Relaxed surfaces of Ca4ClN2 (R-3m)

Miller indices refer to the conventional cell with roughly a = 3.6 Å, c = 38.8 Å. A slab's termination, or an adsorbate's site, needn't be the most stable one. Unless it was free, the lattice is the bulk crystal's, which may come from another functional.

A (0001) slab (4 Ca, 1 Cl and 2 N atoms), relaxed in r2SCAN+rVV10:
7
Lattice="3.6092 0 0 -1.8046 3.1256 0 0 0 24.0621" pbc="T T F"
Ca 0 0 7.498
N 0 2.084 8.741
Ca 1.805 1.042 9.971
Cl 0 0 12.031
Ca 0 2.084 14.091
N 1.805 1.042 15.322
Ca 0 0 16.564

A (10-14) slab (16 Ca, 4 Cl and 8 N atoms), relaxed in r2SCAN+rVV10:
28
Lattice="3.6092 0 0 0 13.1478 0 0 0 31.8837" pbc="T T F"
Ca 0 4.479 9.905
N 1.805 5.725 10.586
Ca 0 7.302 11.075
Cl 1.805 9.559 11.188
Ca 0 11.765 11.857
N 1.805 13.037 12.593
Ca 1.805 5.305 12.89
Ca 0 1.427 13.032
N 0 6.821 13.421
Ca 1.805 8.27 14.042
Cl 0 10.439 14.394
Ca 1.805 12.623 14.868
N 0 0.964 15.478
Ca 0 6.279 15.821
Ca 1.805 2.411 16.062
N 1.805 7.725 16.406
Ca 0 9.214 17.016
Cl 1.805 11.398 17.49
Ca 0 0.419 17.842
N 1.805 1.868 18.462
Ca 1.805 7.262 18.851
Ca 0 3.384 18.994
N 0 8.8 19.291
Ca 1.805 10.072 20.027
Cl 0 12.278 20.696
Ca 1.805 1.387 20.809
N 0 2.965 21.298
Ca 1.805 4.21 21.979

A (10-14) slab (24 Ca, 6 Cl and 12 N atoms), relaxed in r2SCAN+rVV10:
42
Lattice="3.6092 0 0 0 13.1478 0 0 0 38.056" pbc="T T F"
Ca 0 3.258 9.841
N 1.805 4.493 10.546
Ca 0 6.067 11.06
Cl 1.805 8.326 11.246
Ca 0 10.533 11.966
N 1.805 11.794 12.717
Ca 1.805 4.036 12.836
Ca 0 0.185 13.181
N 0 5.545 13.398
Ca 1.805 6.992 14.046
Cl 0 9.145 14.48
Ca 1.805 11.348 14.982
N 0 12.832 15.617
Ca 0 4.929 15.751
Ca 1.805 1.135 16.248
N 1.805 6.368 16.402
Ca 0 7.81 17.092
Cl 1.805 10.003 17.538
Ca 0 12.231 17.945
N 1.805 0.522 18.633
Ca 1.805 5.727 18.757
Ca 0 1.971 19.299
N 0 7.176 19.423
Ca 1.805 8.616 20.111
Cl 0 10.844 20.518
Ca 1.805 13.036 20.964
N 0 1.331 21.654
Ca 0 6.564 21.808
Ca 1.805 2.77 22.305
N 1.805 8.015 22.439
Ca 0 9.498 23.074
Cl 1.805 11.702 23.576
Ca 0 0.707 24.01
N 1.805 2.153 24.658
Ca 1.805 7.514 24.875
Ca 0 3.663 25.22
N 0 9.052 25.339
Ca 1.805 10.314 26.09
Cl 0 12.52 26.81
Ca 1.805 1.631 26.996
N 0 3.205 27.51
Ca 1.805 4.44 28.215

A (1 0 -1 10) slab (20 Ca, 5 Cl and 10 N atoms), relaxed in r2SCAN+rVV10:
35
Lattice="3.6092 0 0 0 16.6455 0 0 0 25.7171" pbc="T T F"
Ca 0 5.24 7.584
Ca 0 8.332 7.639
N 1.805 6.743 7.739
Cl 1.805 2.902 7.763
Ca 0 14.164 8.334
Ca 0 0.611 8.421
N 1.805 15.642 8.542
Ca 1.805 7.177 10.032
N 0 8.799 10.005
Ca 1.805 10.422 10.055
Cl 0 4.881 10.396
N 0 1.051 10.802
Ca 1.805 2.622 10.82
Ca 1.805 16.035 10.836
Ca 0 9.157 12.419
N 1.805 10.735 12.466
Ca 0 12.363 12.516
Cl 1.805 6.863 12.859
Ca 0 1.364 13.201
N 1.805 2.992 13.251
Ca 0 4.57 13.298
Ca 1.805 11.105 14.897
N 0 12.676 14.915
Ca 1.805 14.337 14.881
Cl 0 8.846 15.321
Ca 1.805 3.305 15.662
N 0 4.928 15.712
Ca 1.805 6.55 15.685
N 1.805 14.73 17.175
Ca 0 13.116 17.296
Ca 0 16.209 17.383
N 1.805 6.984 17.978
Cl 1.805 10.825 17.954
Ca 0 5.395 18.078
Ca 0 8.487 18.133

A (10-17) slab (16 Ca, 4 Cl and 8 N atoms), relaxed in r2SCAN+rVV10:
28
Lattice="3.6092 0 0 -1.8046 14.89 0 0 0 24.2163" pbc="T T F"
Ca 0 0.299 7.629
Cl 1.805 5.62 7.825
Ca 0 7.956 7.975
N 1.805 1.705 8.054
Ca 0 3.329 8.177
N 1.805 9.39 8.362
Ca 0 11.001 8.472
Ca 1.805 1.77 10.38
N 0 3.386 10.59
Cl 0 7.193 10.72
Ca 1.805 9.483 10.684
Ca 1.805 4.935 10.849
N 0 11.078 10.923
Ca 1.805 12.641 11.185
Ca 0 3.361 13.031
N 1.805 4.924 13.293
Ca 0 11.066 13.367
Ca 0 6.518 13.532
Cl 1.805 8.808 13.496
N 1.805 12.615 13.626
Ca 0 14.231 13.836
Ca 1.805 5.001 15.744
N 0 6.611 15.854
Ca 1.805 12.673 16.039
Ca 1.805 8.046 16.242
N 0 14.296 16.162
Cl 0 10.382 16.391
Ca 0 0.812 16.587

A (1 0 -1 28) slab (36 Ca, 9 Cl and 18 N atoms), relaxed in r2SCAN+rVV10 with the first 34 atoms held:
63
Lattice="3.6092 0 0 0 31.9306 0 0 0 29.6348" pbc="T T F"
Ca 0 27.288 11.823
N 0 8.948 12.033
Ca 1.805 21.526 11.959
N 1.805 25.838 12.519
Ca 0 13.261 12.593
Ca 1.805 7.498 12.729
Cl 1.805 2.856 12.911
Ca 1.805 30.144 13.094
Ca 0 24.381 13.23
N 1.805 11.804 13.304
N 0 28.693 13.79
Ca 1.805 16.116 13.864
Ca 0 10.354 14
Cl 0 5.711 14.182
Ca 0 1.069 14.365
Ca 1.805 27.237 14.5
N 0 14.66 14.574
Ca 0 18.972 15.134
N 1.805 31.549 15.061
Ca 1.805 13.21 15.27
Cl 1.805 8.567 15.453
Ca 1.805 3.924 15.635
N 1.805 17.515 15.845
Ca 0 30.093 15.771
N 0 2.474 16.331
Ca 1.805 21.828 16.405
Ca 0 16.065 16.541
Cl 0 11.423 16.724
Ca 0 6.78 16.906
Ca 1.805 1.018 17.042
N 0 20.371 17.116
N 1.805 5.33 17.602
Ca 0 24.683 17.676
Ca 1.805 18.921 17.812
Ca 0 1.637 7.592
N 1.805 0.34 8.438
Ca 1.805 4.606 8.762
Ca 0 30.819 8.992
Cl 0 25.999 9.275
N 0 3.227 9.494
Ca 0 7.528 10.047
Ca 1.805 1.753 10.26
Cl 1.805 29.133 10.382
Ca 1.805 24.373 10.548
N 1.805 6.099 10.738
Ca 1.805 10.398 11.323
Ca 0 4.628 11.439
N 0 22.881 11.512
Cl 0 0.023 11.693
Cl 1.805 14.295 17.96
Ca 1.805 9.638 18.196
N 1.805 23.255 18.219
Ca 0 3.876 18.309
N 0 8.178 18.898
Ca 0 21.938 19.054
Cl 0 17.179 19.325
Ca 0 12.506 19.376
Ca 1.805 6.739 19.589
N 1.805 11.051 20.139
Ca 1.805 15.347 20.663
Ca 0 9.656 20.878
N 0 13.932 21.196
Ca 1.805 12.601 22.053

A (0 1 -1 11) slab (20 Ca, 5 Cl and 10 N atoms), relaxed in r2SCAN+rVV10:
35
Lattice="3.6092 0 0 1.8046 17.3167 0 0 0 30.3769" pbc="T T F"
Ca 1.805 8.704 7.631
N 3.609 8.535 9.056
Ca 3.609 6.392 9.885
Cl 1.805 11.95 10.391
Ca 1.805 14.755 10.361
Ca 1.805 9.038 10.632
N 1.805 6.606 11.468
N 3.609 14.851 11.759
Ca 1.805 4.329 12.269
Ca 3.609 12.658 12.511
Cl 3.609 9.767 12.814
Ca 3.609 6.878 13.05
Ca 1.805 15.315 13.339
N 3.609 4.545 13.819
N 1.805 12.959 14.18
Ca 3.609 2.222 14.686
Ca 1.805 10.693 14.941
Cl 1.805 7.741 15.188
Ca 1.805 4.79 15.436
Ca 3.609 13.26 15.691
N 1.805 2.524 16.197
N 3.609 10.937 16.558
Ca 1.805 0.167 17.038
Ca 3.609 8.604 17.327
Cl 3.609 5.715 17.563
Ca 3.609 2.825 17.866
Ca 1.805 11.154 18.108
N 3.609 0.632 18.618
N 1.805 8.876 18.909
Ca 1.805 6.445 19.745
Ca 1.805 0.727 20.016
Cl 1.805 3.532 19.986
Ca 3.609 9.09 20.492
N 3.609 6.948 21.321
Ca 1.805 6.779 22.746

A (10-14) slab (16 Ca, 4 Cl and 8 N atoms), relaxed in r2SCAN+rVV10:
28
Lattice="3.6092 0 0 0 13.6341 0 0 0 27.1363" pbc="T T F"
Ca 0 5.478 7.823
N 1.805 6.753 8.464
Ca 0 8.339 8.896
Cl 1.805 10.61 8.921
Ca 0 12.864 9.475
N 1.805 0.554 10.12
Ca 0 2.125 10.476
Ca 1.805 6.385 10.775
N 0 7.934 11.261
Ca 1.805 9.417 11.81
Cl 0 11.642 12.058
Ca 1.805 0.26 12.414
N 0 1.787 12.938
Ca 1.805 3.273 13.465
Ca 0 7.495 13.672
N 1.805 8.981 14.198
Ca 0 10.508 14.722
Cl 1.805 12.76 15.079
Ca 0 1.35 15.327
N 1.805 2.834 15.876
Ca 0 4.383 16.362
Ca 1.805 8.643 16.66
N 0 10.214 17.016
Ca 1.805 11.538 17.662
Cl 0 0.158 18.215
Ca 1.805 2.429 18.241
N 0 4.014 18.672
Ca 1.805 5.29 19.313

A (01-18) slab (16 Ca, 4 Cl and 8 N atoms), relaxed in r2SCAN+rVV10 with the first 17 atoms held:
28
Lattice="3.6092 0 0 0 15.4271 0 0 0 30.426" pbc="T T F"
Ca 1.805 3.083 11.939
Cl 1.805 0.228 12.583
Ca 0 10.162 12.77
Ca 1.805 12.801 13.226
N 0 3.551 13.478
N 1.805 10.644 14.318
Ca 0 1.394 14.569
Ca 1.805 4.033 15.025
Cl 0 13.967 15.213
Ca 1.805 8.474 15.401
Ca 0 11.112 15.857
N 1.805 1.862 16.108
N 0 8.955 16.948
Ca 1.805 15.132 17.2
Ca 0 2.344 17.656
Cl 1.805 12.278 17.843
Ca 1.805 9.424 18.487
Ca 0 13.952 7.618
N 1.805 13.973 9.036
Cl 0 2.081 10.054
Ca 1.805 11.966 10.153
Ca 0 14.743 10.528
N 0 12.3 11.697
N 0 0.188 18.753
Ca 0 13.412 19.843
Ca 1.805 0.649 20.294
N 1.805 14.027 21.358
Ca 0 13.995 22.798

A (1 0 -1 31) slab (36 Ca, 9 Cl and 18 N atoms), relaxed in r2SCAN+rVV10 with the first 31 atoms held:
63
Lattice="3.6092 0 0 -1.8046 34.8095 0 0 0 28.0724" pbc="T T F"
N 1.805 25.853 11.64
Cl 0 0 11.705
N 0 8.957 11.77
Ca 1.805 30.177 12.057
Ca 0 13.287 12.173
Ca 0 24.423 12.403
Ca 1.805 7.533 12.519
N 0 28.753 12.805
Cl 1.805 2.9 12.871
N 1.805 11.857 12.936
Ca 0 33.077 13.222
Ca 1.805 16.187 13.338
Ca 1.805 27.323 13.568
Ca 0 10.433 13.684
Cl 0 5.8 14.036
N 1.805 31.653 13.971
N 0 14.757 14.102
Ca 0 1.167 14.388
Ca 0 19.087 14.504
Ca 0 30.223 14.734
Ca 1.805 13.333 14.85
N 0 34.553 15.136
Cl 1.805 8.7 15.202
N 1.805 17.657 15.267
Ca 1.805 4.068 15.554
Ca 1.805 21.987 15.67
Ca 1.805 33.123 15.9
Ca 0 16.234 16.016
N 0 2.644 16.302
Cl 0 11.601 16.368
N 0 20.557 16.433
Ca 0 1.494 7.585
N 1.805 0.215 8.477
Ca 1.805 4.502 8.653
Ca 1.805 33.603 9.078
N 0 3.143 9.433
Cl 1.805 28.895 9.486
Ca 0 7.469 9.838
Ca 1.805 24.258 9.81
Ca 1.805 1.704 10.247
N 1.805 6.06 10.576
N 0 22.933 10.602
Cl 0 31.951 10.562
Ca 0 27.365 10.862
Ca 1.805 10.383 11.014
Ca 1.805 21.501 11.17
Ca 0 4.62 11.33
Ca 0 6.98 16.742
Ca 0 24.909 16.903
Ca 1.805 1.218 17.058
Ca 1.805 19.045 17.21
N 1.805 5.54 17.496
Cl 1.805 14.459 17.511
N 1.805 23.477 17.47
Ca 1.805 9.897 17.825
Ca 0 4.132 18.234
Ca 0 22.152 18.263
N 0 8.457 18.639
Cl 0 17.516 18.587
Ca 0 12.807 18.994
Ca 1.805 7.098 19.419
N 1.805 11.385 19.595
Ca 0 10.107 20.488

A (1 0 -1 34) slab (40 Ca, 10 Cl and 20 N atoms), relaxed in r2SCAN+rVV10 with the first 31 atoms held:
70
Lattice="3.6092 0 0 0 37.7277 0 0 0 27.8119" pbc="T T F"
Ca 0 24.433 11.698
Cl 0 0 11.755
Ca 0 13.295 11.812
N 0 28.773 11.966
Ca 0 33.108 12.25
Ca 1.805 7.555 12.336
N 1.805 11.889 12.619
Cl 1.805 2.935 12.83
Ca 1.805 27.368 12.773
Ca 1.805 16.23 12.887
N 1.805 31.708 13.042
Ca 1.805 36.043 13.325
Ca 0 10.489 13.411
N 0 14.824 13.695
Ca 0 30.302 13.849
Cl 0 5.87 13.906
Ca 0 19.164 13.963
N 0 34.643 14.117
Ca 0 1.25 14.401
Ca 1.805 13.424 14.487
N 1.805 17.759 14.77
Ca 1.805 33.237 14.924
Cl 1.805 8.804 14.981
Ca 1.805 22.099 15.038
N 1.805 37.577 15.193
Ca 1.805 4.184 15.476
Ca 0 16.359 15.562
N 0 20.694 15.846
Ca 0 36.172 16
Cl 0 11.739 16.057
Ca 0 25.034 16.114
Ca 0 1.363 7.59
N 1.805 0.113 8.522
Ca 1.805 4.403 8.566
Ca 1.805 24.214 9.032
Ca 0 36.438 9.164
N 0 3.069 9.387
Ca 0 7.404 9.657
Cl 0 31.75 9.728
N 0 22.921 9.934
Ca 0 27.226 10.121
Ca 1.805 1.655 10.244
N 1.805 6.018 10.439
Ca 1.805 21.516 10.513
Ca 1.805 10.358 10.743
Cl 1.805 34.835 10.702
N 1.805 25.849 10.818
Ca 1.805 30.272 11.147
Ca 0 4.605 11.237
N 0 8.951 11.524
N 0 2.786 16.285
Ca 0 7.144 16.574
Ca 1.805 19.24 16.809
N 1.805 23.736 16.941
Ca 1.805 1.384 17.073
Cl 1.805 14.578 17.086
Ca 1.805 27.995 17.283
N 1.805 5.722 17.37
Ca 1.805 10.104 17.568
Ca 0 22.155 17.718
N 0 26.606 17.893
Cl 0 17.559 18.029
Ca 0 4.343 18.154
N 0 8.675 18.425
Ca 0 13.063 18.653
Ca 1.805 25.281 18.696
Ca 1.805 7.35 19.241
N 1.805 11.634 19.298
Cl 1.805 20.905 19.263
Ca 0 10.4 20.219

A (1 1 -2 24) slab (36 Ca, 9 Cl and 18 N atoms), relaxed in r2SCAN+rVV10 with the first 28 atoms held:
63
Lattice="6.2513 0 0 2.0838 19.415 0 0 0 27.7767" pbc="T T F"
Ca 2.084 2.568 11.758
Ca 4.168 12.332 11.82
N 3.126 0.406 12.053
Cl 1.042 5.283 12.078
N 5.209 10.16 12.104
Ca 6.251 17.65 12.336
Ca 6.251 7.999 12.399
Ca 5.209 1.226 12.964
Ca 7.293 10.99 13.027
Cl 4.168 3.941 13.285
N 2.084 8.818 13.311
N 2.084 18.48 13.26
Ca 3.126 16.308 13.543
Ca 3.126 6.657 13.606
Ca 4.168 9.648 14.234
Ca 4.168 19.299 14.171
Cl 1.042 2.599 14.492
N 5.209 7.476 14.517
N 5.209 17.138 14.466
Ca 6.251 14.966 14.75
Ca 6.251 5.315 14.813
Ca 1.042 8.306 15.44
Ca 7.293 17.957 15.377
Cl 4.168 1.258 15.698
N 2.084 6.134 15.724
N 2.084 15.796 15.673
Ca 3.126 3.973 16.019
Ca 3.126 13.624 15.956
Ca 4.453 3.729 7.607
Cl 4.145 9.589 8.358
N 6.305 4.175 8.65
Ca 1.132 2.256 8.731
Ca 3.428 12.109 8.839
Ca 1.812 5.362 9.338
N 3.181 3.169 9.557
Cl 1.05 8.004 9.705
Ca 4.234 1.019 9.927
Ca 6.277 10.62 9.944
N 5.25 12.652 9.888
Ca 5.186 4.016 10.605
Ca 7.058 13.668 10.599
N 2.098 11.628 10.8
N 6.287 1.675 10.887
Cl 4.109 6.624 10.911
Ca 3.16 9.356 11.07
Ca 3.122 18.986 11.159
Ca 4.172 6.976 16.606
Ca 4.155 16.6 16.605
N 5.18 4.862 16.898
Cl 3.168 19.267 16.907
N 5.184 14.329 17.02
Ca 6.281 2.535 17.181
Ca 6.571 12.225 17.183
Ca 0.985 5.528 17.845
Ca 7.201 15.309 17.8
N 2.049 13.37 17.946
N 2.044 3.367 18.214
Cl 6.175 17.884 18.192
Ca 3.391 1.223 18.467
Ca 3.95 13.51 18.903
Ca 4.094 4.298 19.049
N 5.168 2.369 19.131
Ca 0.768 2.845 20.185
